Relaxed surfaces of YAuTe2 (Cm)

Miller indices refer to the conventional cell with roughly a = 16.2 Å, b = 4.3 Å, c = 7.9 Å, beta = 115.8°. A slab's termination, or an adsorbate's site, needn't be the most stable one. Unless it was free, the lattice is the bulk crystal's, which may come from another functional.

A (20-1) slab (4 Au, 8 Te and 4 Y atoms), relaxed in r2SCAN+rVV10 with the first 6 atoms held:
16
Lattice="4.268 0 0 2.134 8.4069 0 0 0 26.0789" pbc="T T F"
Au 2.134 1.744 10.264
Te 4.268 0.414 11.32
Te 2.134 4.304 11.774
Te 4.268 7.082 14.305
Te 4.268 2.548 14.729
Y 2.134 4.839 14.908
Te 2.134 2.607 7.631
Te 4.268 6.569 7.972
Y 4.268 0.411 8.338
Y 4.268 4.004 9.618
Au 2.134 6.334 10.012
Y 4.268 0.004 16.352
Au 2.134 2.348 16.69
Au 4.268 6.244 16.96
Te 2.134 4.849 17.946
Te 2.134 0.316 18.468

A (010) slab (10 Au, 20 Te and 10 Y atoms), relaxed in r2SCAN+rVV10:
40
Lattice="7.7494 0 0 0.8657 14.4389 0 0 0 23.836" pbc="T T F"
Te 2.095 2.277 7.03
Te 5.502 5.652 7.192
Te 6.275 12.97 7.509
Te 3.498 9.342 7.666
Y 0.046 0.097 7.839
Au 6.103 8.83 7.999
Y 7.824 4.132 8.159
Au 3.253 4.607 8.204
Y 4.395 7.237 9.661
Y 5.093 11.028 9.651
Au 7.887 12.194 9.661
Te 2.701 13.137 9.727
Au 1.741 1.718 9.828
Te 7.928 9.411 9.802
Te 6.592 2.043 9.911
Te 1.616 5.955 9.883
Te 3.33 2.214 11.918
Y 0.649 3.765 11.918
Au 3.5 4.94 11.918
Te 6.028 5.842 11.918
Au 6.252 8.896 11.918
Te 3.564 9.355 11.918
Te 6.133 12.973 11.918
Y 0.977 14.312 11.918
Te 6.592 2.043 13.925
Au 1.741 1.718 14.008
Te 1.616 5.955 13.953
Te 7.928 9.411 14.034
Te 2.701 13.137 14.109
Y 4.395 7.237 14.175
Y 5.093 11.028 14.185
Au 7.887 12.194 14.175
Au 3.253 4.607 15.632
Y 7.824 4.132 15.677
Au 6.103 8.83 15.837
Y 0.046 0.097 15.997
Te 3.498 9.342 16.17
Te 6.275 12.97 16.327
Te 5.502 5.652 16.644
Te 2.095 2.277 16.806

A (10-1) slab (6 Au, 12 Te and 6 Y atoms), relaxed in r2SCAN+rVV10 with the first 10 atoms held:
24
Lattice="4.268 0 0 0 14.4649 0 0 0 28.7263" pbc="T T F"
Te 2.134 1.275 11.955
Te 0 4.906 12.923
Au 0 9.286 13.317
Te 0 12.077 13.341
Y 2.134 6.99 14.085
Y 2.134 3.193 14.491
Te 0 1.076 15.386
Au 0 5.308 15.659
Te 0 8.276 15.822
Te 2.134 11.907 16.791
Te 0 1.958 7.747
Te 2.134 12.308 9.091
Au 2.134 2.088 9.323
Y 0 0.109 10.085
Y 0 10.744 10.712
Te 2.134 8.542 11.476
Au 2.134 12.887 11.814
Au 2.134 1.783 17.217
Te 2.134 4.628 17.212
Y 0 10.363 18.123
Y 0 14.107 18.062
Au 2.134 12.362 19.545
Te 2.134 0.823 19.779
Te 0 11.234 20.857
